Relaxed structures from a DFT study of N on O's site in amorphous InGaZnO4 (cooled at 3 K/ps)

They can include metastable forms and reference structures, such as a clean host or a free molecule. Learned potentials proposed many of the starting structures, and made any amorphous part.

A periodic cell (Ga24In24NO95Zn24, charge -1), relaxed in r2SCAN:
168
Lattice="12.854 0 0 0 12.854 0 0 0 12.854" pbc="T T T"
In 3.406 3.985 0.038
O 0.223 7.864 0.105
In 6.056 11.808 0.407
O 12.601 2.364 0.498
O 5.096 2.78 0.685
Ga 11.932 4.047 0.849
Zn 1.257 6.205 0.827
In 11.673 11.619 0.764
O 1.76 12.797 0.758
O 9.944 12.812 0.83
O 10.523 9.932 0.935
Ga 1.747 8.871 1.012
O 7.848 10.767 0.963
O 10.317 7.148 1.089
In 3.648 0.956 1.228
O 7.383 6.87 1.185
Ga 11.673 8.511 1.189
In 5.506 5.995 1.28
O 0.332 10.126 1.275
O 7.873 2.645 1.389
Zn 9.695 1.739 1.508
O 2.465 2.711 1.501
Zn 8.604 4.505 1.63
In 7.067 8.878 1.702
O 10.437 3.609 1.846
O 3.48 5.267 1.768
O 2.898 10.152 1.786
O 0.141 5.096 1.886
O 5.524 0.358 2.003
In 0.785 1.595 2.124
O 4.899 7.88 2.105
O 1.768 7.467 2.292
O 5.775 10.454 2.455
Zn 9.039 10.901 2.53
O 12.489 12.615 2.477
In 6.042 2.597 2.606
In 1.414 11.383 2.638
O 6.126 4.739 2.807
Ga 4.278 9.508 2.767
Zn 3.418 6.812 3.034
O 2.397 0.331 3.116
O 11.869 8.217 3.088
O 8.674 8.915 3.088
Zn 2.956 3.925 3.172
In 10.021 7.004 3.231
O 10.269 1.262 3.397
O 8.689 5.414 3.375
Zn 6.128 12.095 3.539
O 4.214 2.52 3.684
In 0.364 6.264 3.685
O 0.032 2.546 3.803
O 8.005 12.105 3.828
In 11.059 3.565 3.905
Ga 11.345 12.705 3.922
O 10.524 10.987 3.989
Ga 7.009 5.698 4.108
O 11.361 5.584 4.235
Ga 3.565 0.969 4.376
O 6.878 2.068 4.406
O 0.538 10.413 4.39
O 3.705 9.386 4.506
Ga 11.582 9.453 4.506
O 1.788 4.672 4.595
O 6.725 7.479 4.604
In 8.695 1.325 4.734
O 3.97 6.322 4.75
O 4.603 12.341 4.756
Zn 8.296 8.52 4.972
O 1.216 7.366 5.238
O 10.211 7.951 5.223
Zn 1.873 9.125 5.151
Zn 1.105 2.842 5.425
Zn 8.849 11.332 5.385
O 12.091 0.139 5.553
O 9.962 2.953 5.554
O 6.701 4.914 5.737
In 4.928 7.968 5.684
O 2.499 1.416 5.782
Ga 2.454 6.062 5.873
Zn 6.373 3.019 5.953
Ga 4.033 11.203 6.074
O 9.115 0.098 6.295
O 11.739 9.852 6.365
In 0.28 11.447 6.387
Zn 11.38 1.686 6.535
O 8.563 9.775 6.505
O 5.297 9.955 6.503
O 2.289 10.621 6.574
Zn 10.556 6.718 6.686
N 0.15 2.612 7.114
O 4.98 2.582 7.146
O 3.468 7.28 7.134
Ga 3.545 1.517 7.276
Ga 6.926 5.807 7.3
O 1.493 5.48 7.392
O 11.313 5.163 7.457
O 6.296 7.595 7.454
Ga 10.255 9.67 7.464
O 3.979 12.524 7.526
O 7.662 2.734 7.564
In 9.571 3.884 7.571
O 8.709 5.857 7.654
Ga 0.072 4.353 7.795
In 6.846 9.773 7.797
Zn 8.455 0.864 7.904
O 10.221 1.942 8.042
O 10.241 8.028 8.293
O 6.949 11.904 8.269
O 10.201 11.146 8.513
O 0.554 11.979 8.455
O 5.832 5.079 8.63
Zn 1.757 7.023 8.55
O 2.697 2.261 8.685
In 4.717 6.935 8.803
In 2.348 10.835 8.794
In 0.734 1.494 8.873
In 6.058 2.912 8.918
Ga 5.284 12.29 8.89
O 1.929 8.835 9.172
Zn 8.732 7.063 9.284
Zn 2.696 4.036 9.539
O 0.624 3.978 9.634
O 4.299 10.885 9.606
Zn 8.527 11.492 9.569
O 5.194 1.075 9.705
O 3.112 5.943 9.725
O 7.605 9.637 9.691
O 9.827 3.837 9.802
O 8.699 0.677 9.874
Ga 10.107 1.966 9.902
O 11.844 1.044 9.989
Zn 11.285 7.843 9.973
In 11.644 11.584 9.965
O 0.177 6.865 10.094
O 7.087 6.954 10.285
O 1.991 0.56 10.524
O 4.801 8.254 10.464
O 11.984 9.578 10.51
Ga 3.693 1.266 10.793
O 6.795 3.462 10.769
Ga 0.362 5.239 10.943
Zn 6.41 5.307 10.892
O 9.913 6.748 10.905
In 0.942 8.736 11.029
Ga 6.646 8.687 10.988
O 3.545 3.071 11.067
Ga 10.008 4.887 11.241
Ga 3.954 9.814 11.222
O 2.179 10.647 11.18
O 9.737 11.48 11.224
Zn 3.45 6.724 11.503
O 10.033 1.877 11.844
Ga 9.109 0.235 11.943
Zn 11.995 1.368 11.903
O 12.569 12.219 11.852
Ga 1.617 12.252 11.898
O 11.732 4.74 11.986
O 1.84 5.332 12.098
O 5.558 10.055 12.144
O 4.259 0.156 12.241
O 4.91 5.583 12.187
O 7.302 0.341 12.282
O 2.773 8.408 12.278
O 8.057 8.573 12.26
In 6.792 2.313 12.421
Zn 9.124 10.143 12.44
O 8.72 5.067 12.569
Ga 8.868 6.957 12.75

A periodic cell (Ga24In24NO95Zn24, charge -1), relaxed in HSE06:
168
Lattice="12.854 0 0 0 12.854 0 0 0 12.854" pbc="T T T"
In 3.4 3.987 0.058
O 0.2 7.892 0.107
In 6.062 11.816 0.373
O 12.607 2.347 0.505
O 5.097 2.776 0.696
Zn 1.182 6.226 0.802
In 11.681 11.633 0.769
O 1.778 12.784 0.754
O 9.957 12.82 0.803
Ga 11.932 4.021 0.851
O 10.528 9.963 0.949
Ga 1.74 8.868 1.02
O 7.826 10.765 0.969
O 10.303 7.182 1.099
In 3.652 0.953 1.216
O 7.353 6.911 1.153
Ga 11.662 8.535 1.203
In 5.505 6 1.291
O 0.334 10.137 1.279
O 7.864 2.642 1.379
Zn 9.682 1.724 1.521
O 2.47 2.691 1.5
Zn 8.614 4.497 1.634
In 7.067 8.885 1.721
O 3.512 5.237 1.79
O 2.881 10.13 1.824
O 10.442 3.591 1.858
O 0.135 5.079 1.881
O 5.516 0.33 1.973
In 0.794 1.591 2.126
O 4.878 7.861 2.114
O 1.752 7.445 2.279
O 5.77 10.417 2.465
Zn 9.025 10.901 2.542
O 12.494 12.617 2.478
In 6.048 2.607 2.605
In 1.411 11.384 2.634
O 6.158 4.744 2.796
Ga 4.272 9.486 2.779
Zn 3.406 6.794 3.033
O 2.384 0.327 3.114
O 11.858 8.236 3.093
O 8.665 8.922 3.095
Zn 2.977 3.908 3.183
In 10.039 7.01 3.236
O 10.261 1.238 3.402
O 8.689 5.45 3.359
Zn 6.119 12.07 3.512
O 4.231 2.489 3.67
In 0.381 6.231 3.683
O 0.028 2.536 3.799
O 7.993 12.106 3.833
In 11.072 3.563 3.905
Ga 11.355 12.704 3.926
O 10.526 10.996 3.999
Ga 7.019 5.704 4.112
O 11.374 5.577 4.2
Ga 3.565 0.949 4.365
O 6.91 2.107 4.395
O 0.539 10.421 4.392
O 3.708 9.352 4.514
Ga 11.581 9.464 4.503
O 1.79 4.666 4.59
O 6.716 7.476 4.617
In 8.7 1.329 4.732
O 4.59 12.317 4.736
O 3.959 6.32 4.76
Zn 8.296 8.512 4.974
Zn 1.871 9.125 5.136
O 1.218 7.358 5.217
O 10.202 7.935 5.224
Zn 1.111 2.826 5.426
Zn 8.849 11.345 5.388
O 9.975 2.952 5.542
O 12.097 0.127 5.558
O 6.717 4.925 5.741
In 4.921 7.956 5.693
O 2.534 1.441 5.776
Ga 2.447 6.065 5.874
Zn 6.379 3.032 5.956
Ga 4.04 11.209 6.085
O 9.099 0.114 6.292
O 11.734 9.852 6.359
In 0.275 11.436 6.387
Zn 11.388 1.693 6.531
O 8.561 9.782 6.504
O 5.286 9.946 6.512
O 2.291 10.637 6.575
Zn 10.542 6.722 6.713
N 0.165 2.602 7.126
O 3.471 7.27 7.143
O 4.99 2.608 7.159
Ga 3.563 1.536 7.278
Ga 6.924 5.809 7.309
O 11.313 5.144 7.438
O 1.48 5.483 7.383
O 6.286 7.59 7.46
Ga 10.253 9.667 7.461
O 4.013 12.55 7.496
O 7.669 2.748 7.574
In 9.575 3.889 7.578
O 8.705 5.85 7.671
Ga 0.074 4.346 7.795
In 6.842 9.776 7.785
Zn 8.471 0.885 7.905
O 10.231 1.965 8.041
O 10.245 8.034 8.296
O 6.939 11.889 8.283
O 0.561 11.966 8.446
O 10.213 11.136 8.514
O 5.833 5.084 8.64
Zn 1.762 7.011 8.562
O 2.698 2.248 8.691
In 4.714 6.935 8.805
In 2.329 10.809 8.783
In 0.743 1.473 8.862
In 6.073 2.918 8.92
Ga 5.276 12.297 8.881
O 1.923 8.831 9.179
Zn 8.73 7.057 9.302
O 0.623 3.998 9.634
Zn 2.684 4.028 9.563
O 4.267 10.903 9.582
Zn 8.529 11.479 9.56
O 5.181 1.086 9.688
O 3.12 5.944 9.73
O 7.596 9.62 9.664
O 9.832 3.841 9.814
O 8.72 0.679 9.863
Ga 10.124 1.971 9.896
O 11.857 1.03 9.974
Zn 11.291 7.853 9.979
In 11.639 11.582 9.969
O 0.182 6.873 10.116
O 7.082 6.945 10.303
O 1.982 0.568 10.534
O 4.803 8.263 10.456
O 12.003 9.588 10.499
Ga 3.684 1.277 10.784
O 6.764 3.453 10.785
Ga 0.362 5.243 10.949
Zn 6.38 5.304 10.9
O 9.923 6.748 10.902
In 0.945 8.745 11.031
Ga 6.653 8.686 10.977
O 3.522 3.072 11.093
Ga 10.015 4.896 11.249
Ga 3.955 9.823 11.197
O 2.183 10.648 11.18
O 9.73 11.48 11.215
Zn 3.443 6.724 11.512
O 10.055 1.873 11.823
Ga 9.12 0.245 11.919
Zn 12.001 1.358 11.898
Ga 1.616 12.249 11.894
O 12.568 12.214 11.855
O 11.737 4.734 11.995
O 1.834 5.333 12.109
O 5.552 10.083 12.113
O 4.273 0.184 12.23
O 4.897 5.584 12.211
O 8.076 8.586 12.229
O 7.314 0.351 12.272
O 2.752 8.41 12.277
In 6.77 2.302 12.427
Zn 9.125 10.159 12.46
O 8.742 5.088 12.585
Ga 8.862 6.975 12.754
